Relaxed structures: Fm-3m BaF2(110) on P3221 SiO2(01-11)

4 cells of BaF2(110) on 3 of SiO2(01-11), with [1-12] along [1-213]; the film is strained by −3.0% and −3.8% in the plane and +3.2% along its normal. The learned potential PET-MAD placed the film on the substrate, for up to three pairs of terminations. DFT then relaxed up to 6 Å on each side of the interface, with the rest of the substrate held and the rest of the film rigid, and the same atoms of each slab alone.

The interface (36 Ba, 72 F, 108 O and 54 Si atoms), relaxed in r2SCAN+rVV10:
270
Lattice="-2.437 6.8404 0 -12.185 -6.8404 0 0 0 53.76" pbc="T T F"
O -13.514 -1.362 7.453
O -8.64 -1.362 7.453
O -3.766 -1.362 7.453
O -10.377 -3.368 8.252
O -7.94 3.472 8.252
O -3.065 3.472 8.252
Si -9.454 -2.025 8.567
Si -4.58 -2.025 8.567
Si -2.143 4.815 8.567
O -12.298 -5.225 8.717
O -9.861 1.616 8.717
O -4.987 1.616 8.717
Si -10.875 -4.575 9.137
Si -8.438 2.265 9.137
Si -3.564 2.265 9.137
O -12.319 0.99 9.266
O -7.445 0.99 9.266
O -2.571 0.99 9.266
O -10.539 -0.976 9.356
O -5.665 -0.976 9.356
Si -10.815 0.562 9.422
Si -5.941 0.562 9.422
Si -1.067 0.562 9.422
O -3.228 5.864 9.356
O -13.479 -2.534 9.925
O -8.605 -2.534 9.925
O -6.168 4.306 9.925
O -11.085 -4.132 10.698
O -8.648 2.708 10.698
O -3.774 2.708 10.698
O -10.47 0.84 11.368
O -5.596 0.84 11.368
O -0.722 0.84 11.368
Si -13.465 -2.137 11.456
Si -8.591 -2.137 11.456
Si -6.154 4.703 11.456
O -12.473 -0.868 11.74
O -7.599 -0.867 11.74
O -2.725 -0.868 11.74
Si -12.012 -4.604 11.89
Si -9.575 2.236 11.89
Si -4.701 2.236 11.89
O -10.006 -1.704 12.091
O -5.132 -1.704 12.091
O -2.695 5.136 12.091
O -13.042 -3.454 12.319
O -8.168 -3.454 12.319
Si -11.025 -0.511 12.31
Si -6.151 -0.511 12.31
Si -1.277 -0.511 12.31
O -5.731 3.386 12.319
O -11.078 -4.918 13.146
O -8.641 1.922 13.146
O -3.767 1.922 13.146
O -11.078 -0.194 13.886
O -6.204 -0.194 13.886
O -1.33 -0.194 13.886
Si -11.053 -4.657 14.741
Si -8.616 2.183 14.741
Si -3.742 2.183 14.741
O -12.947 -1.725 14.889
O -8.073 -1.725 14.889
O -3.199 -1.725 14.889
O -10.093 -3.396 15.062
O -7.656 3.445 15.062
O -2.782 3.444 15.062
Si -12.012 -0.438 15.177
Si -7.138 -0.438 15.177
Si -2.264 -0.438 15.177
O -12.53 -4.321 15.292
O -10.093 2.519 15.292
O -5.219 2.519 15.292
O -12.947 0.849 15.464
O -8.073 0.849 15.464
O -3.199 0.849 15.464
Si -13.49 -3.06 15.612
Si -8.616 -3.06 15.612
Si -6.179 3.78 15.612
O -11.078 -0.683 16.467
O -6.204 -0.683 16.467
O -1.33 -0.683 16.467
O -13.515 -2.799 17.208
O -8.641 -2.799 17.208
O -6.204 4.042 17.208
Si -11.053 -0.421 18.063
Si -6.179 -0.421 18.063
Si -1.305 -0.421 18.063
O -10.51 -4.33 18.211
O -8.073 2.51 18.211
O -3.199 2.51 18.211
O -10.093 0.84 18.383
O -5.219 0.84 18.383
O -0.345 0.84 18.383
Si -9.575 -3.043 18.498
Si -7.138 3.797 18.498
Si -2.264 3.797 18.498
O -12.53 -0.085 18.613
O -7.656 -0.085 18.613
O -2.782 -0.085 18.613
O -10.51 -1.756 18.785
O -5.636 -1.756 18.785
O -3.199 5.085 18.785
Si -11.053 -5.665 18.934
Si -8.616 1.176 18.934
Si -3.742 1.176 18.934
O -8.641 -3.287 19.789
O -6.204 3.553 19.789
O -1.33 3.553 19.789
O -11.078 -5.403 20.529
O -8.641 1.437 20.529
O -3.767 1.437 20.529
Si -13.482 -3.036 21.392
Si -8.596 -2.921 21.352
O -0.885 -0.127 21.397
Si -6.18 3.766 21.4
O -5.536 -0.139 21.464
O -7.571 -1.735 21.599
O -10.54 -0.029 21.617
Si -12.101 -5.728 21.745
O -12.484 -1.798 21.704
O -5.235 5.015 21.749
Si -9.501 1.164 21.846
Si -4.662 1.17 21.835
O -10.042 -2.614 21.938
O -2.769 4.16 21.926
O -5.233 -2.751 21.951
O -12.944 -4.391 22.094
O -5.661 2.414 22.104
Si -6.107 -1.417 22.246
O -8.072 -4.296 22.312
Si -11.066 -1.403 22.346
Si -3.756 5.404 22.268
O -11.203 -6.182 22.995
O -8.45 0.989 23.02
O -3.73 0.941 23.121
O -6.193 -1.068 23.802
O -3.72 5.718 23.836
O -11.026 -1.147 23.915
Si -8.502 -4.067 24.119
O -8.22 -2.535 24.299
O -10.02 -4.413 24.369
Si -11.02 -5.7 24.521
Si -8.473 1.218 24.639
Si -3.614 1.135 24.73
O -12.946 -2.6 24.795
O -10 1.739 24.886
O -5.49 4.118 24.877
O -7.491 2.422 25.02
O -2.671 2.42 25.022
Si -7.183 -1.466 25.062
O -12.377 -5.192 25.188
Si -11.906 -1.404 25.305
O -5.077 1.489 25.345
Si -4.485 5.39 25.265
O -3.095 -0.19 25.443
O -8.11 -0.141 25.357
O -12.835 -0.022 25.405
Si -1.198 2.87 25.483
Si -6.025 2.787 25.554
O -6.507 -2.026 26.327
O -3.583 5.1 26.5
O -11.209 -1.643 26.66
F -1.204 3.008 27.071
F -6.048 2.917 27.152
Ba -8.179 -3.224 28.347
Ba -5.576 -0.301 28.253
Ba -12.765 0.087 28.335
F -10.594 -4.249 28.389
F -3.29 0.91 28.414
F -10.476 1.091 28.438
Ba -3.445 3.429 28.492
F -7.989 -0.711 28.578
F -5.593 -2.717 28.723
F -1.952 5.113 29.487
F -6.633 0.97 30.44
F -11.747 -5.873 30.531
Ba -11.861 -3.277 30.485
F -9.381 -2.472 30.589
F -4.446 -0.801 30.617
F -11.715 -0.665 30.59
Ba -1.956 0.009 30.579
Ba -9.279 0.159 30.556
F -2.12 2.553 30.597
F -4.586 4.215 30.601
F -9.496 2.739 30.686
Ba -7.035 3.459 30.853
F -10.7 -4.132 32.787
F -12.969 -2.497 32.826
F -8.138 -0.676 32.831
Ba -13.003 0.105 32.788
Ba -5.667 0.091 32.835
F -3.174 0.871 32.798
Ba -3.219 3.491 32.844
F -3.299 6.084 32.84
Ba -8.239 -3.304 32.853
F -5.734 -2.496 32.948
F -10.543 0.938 32.877
F -5.693 2.667 32.953
F -11.765 -5.92 35.101
Ba -11.799 -3.323 35.102
F -9.328 -2.5 35.101
F -11.831 -0.724 35.101
F -4.52 -0.724 35.101
Ba -9.362 0.097 35.102
Ba -2.051 0.097 35.102
F -6.891 0.92 35.101
F -9.394 2.696 35.101
F -2.083 2.696 35.101
Ba -6.925 3.517 35.102
F -4.454 4.34 35.101
F -10.613 -4.144 37.347
Ba -8.143 -3.323 37.348
F -12.983 -2.5 37.347
F -5.672 -2.5 37.347
F -8.176 -0.724 37.347
Ba -13.017 0.097 37.348
Ba -5.706 0.097 37.348
F -10.546 0.92 37.347
F -3.235 0.92 37.347
F -5.739 2.696 37.347
Ba -3.269 3.517 37.348
F -3.302 6.116 37.347
F -11.765 -5.92 39.593
Ba -11.799 -3.323 39.594
F -9.328 -2.5 39.593
F -11.831 -0.724 39.593
F -4.52 -0.724 39.593
Ba -9.362 0.097 39.594
Ba -2.051 0.097 39.594
F -6.891 0.92 39.593
F -9.394 2.696 39.593
F -2.083 2.696 39.593
Ba -6.925 3.517 39.594
F -4.454 4.34 39.593
Ba -8.144 -3.324 41.833
Ba -13.018 0.096 41.833
Ba -5.707 0.096 41.833
Ba -3.27 3.516 41.833
F -10.618 -4.14 41.857
F -12.974 -2.506 41.858
F -5.663 -2.506 41.858
F -8.181 -0.72 41.857
F -10.537 0.914 41.858
F -3.226 0.914 41.858
F -5.745 2.7 41.857
F -3.308 6.121 41.857
F -11.75 -5.93 44.092
F -9.313 -2.51 44.092
F -11.842 -0.717 44.09
F -4.532 -0.717 44.09
F -6.876 0.911 44.092
F -9.405 2.703 44.09
F -2.095 2.703 44.09
F -4.439 4.331 44.092
Ba -11.799 -3.325 44.152
Ba -9.362 0.095 44.152
Ba -2.051 0.095 44.152
Ba -6.925 3.515 44.152
Ba -8.141 -3.325 46.234
Ba -13.015 0.095 46.234
Ba -5.704 0.095 46.234
Ba -3.267 3.515 46.234
F -10.54 -4.193 46.31
F -13.047 -2.459 46.313
F -5.736 -2.459 46.313
F -8.103 -0.773 46.31
F -10.61 0.961 46.313
F -3.299 0.961 46.313
F -5.666 2.647 46.31
F -3.229 6.068 46.31

The strained slab of Fm-3m BaF2(110) alone (36 Ba and 72 F atoms), relaxed in r2SCAN+rVV10:
108
Lattice="-2.437 6.8404 0 -12.185 -6.8404 0 0 0 32" pbc="T T F"
F -10.562 -4.194 7.038
F -13.068 -2.46 7.034
F -5.757 -2.46 7.034
F -8.125 -0.774 7.038
F -10.631 0.96 7.034
F -3.32 0.96 7.034
F -5.688 2.646 7.038
F -3.251 6.066 7.038
Ba -8.162 -3.327 7.113
Ba -13.037 0.093 7.113
Ba -5.726 0.093 7.113
Ba -3.289 3.514 7.113
Ba -11.82 -3.326 9.196
Ba -9.383 0.094 9.196
Ba -2.072 0.094 9.196
Ba -6.946 3.514 9.196
F -11.771 -5.931 9.256
F -9.334 -2.511 9.256
F -11.864 -0.718 9.257
F -4.553 -0.718 9.257
F -6.897 0.909 9.256
F -9.428 2.702 9.257
F -2.116 2.702 9.257
F -4.46 4.33 9.256
F -10.641 -4.141 11.491
Ba -8.166 -3.325 11.514
F -12.996 -2.507 11.49
F -5.685 -2.507 11.49
F -8.204 -0.721 11.491
Ba -13.04 0.095 11.514
Ba -5.729 0.095 11.514
F -10.559 0.913 11.49
F -3.248 0.913 11.49
F -5.767 2.7 11.491
Ba -3.292 3.515 11.514
F -3.33 6.12 11.491
F -11.787 -5.921 13.754
Ba -11.821 -3.324 13.754
F -9.35 -2.501 13.754
F -11.853 -0.725 13.754
F -4.542 -0.725 13.754
Ba -9.384 0.096 13.754
Ba -2.073 0.096 13.754
F -6.913 0.919 13.754
F -9.416 2.695 13.754
F -2.105 2.695 13.754
Ba -6.947 3.516 13.754
F -4.476 4.339 13.754
F -10.635 -4.145 16
Ba -8.165 -3.324 16
F -13.005 -2.501 16
F -5.694 -2.501 16
F -8.198 -0.725 16
Ba -13.039 0.096 16
Ba -5.728 0.096 16
F -10.568 0.919 16
F -3.257 0.919 16
F -5.761 2.695 16
Ba -3.291 3.516 16
F -3.324 6.115 16
F -11.787 -5.921 18.246
Ba -11.821 -3.324 18.246
F -9.35 -2.501 18.246
F -11.853 -0.725 18.246
F -4.542 -0.725 18.246
Ba -9.384 0.096 18.246
Ba -2.073 0.096 18.246
F -6.913 0.919 18.246
F -9.416 2.695 18.246
F -2.105 2.695 18.246
Ba -6.947 3.516 18.246
F -4.476 4.339 18.246
F -10.64 -4.141 20.51
Ba -8.166 -3.325 20.485
F -12.996 -2.507 20.511
F -5.685 -2.507 20.511
F -8.204 -0.721 20.51
Ba -13.04 0.095 20.485
Ba -5.729 0.095 20.485
F -10.559 0.913 20.511
F -3.248 0.913 20.511
F -5.766 2.7 20.51
Ba -3.292 3.515 20.485
F -3.329 6.12 20.51
F -11.772 -5.931 22.744
F -9.335 -2.511 22.744
F -11.864 -0.718 22.742
F -4.553 -0.718 22.742
F -6.898 0.91 22.744
F -9.428 2.702 22.742
F -2.116 2.702 22.742
F -4.461 4.33 22.744
Ba -11.821 -3.326 22.805
Ba -9.384 0.094 22.805
Ba -2.073 0.094 22.805
Ba -6.947 3.514 22.805
Ba -8.163 -3.326 24.887
Ba -13.037 0.094 24.887
Ba -5.726 0.094 24.887
Ba -3.289 3.514 24.887
F -10.562 -4.194 24.962
F -13.069 -2.46 24.966
F -5.758 -2.46 24.966
F -8.125 -0.774 24.962
F -10.632 0.96 24.966
F -3.321 0.96 24.966
F -5.688 2.646 24.962
F -3.251 6.067 24.962
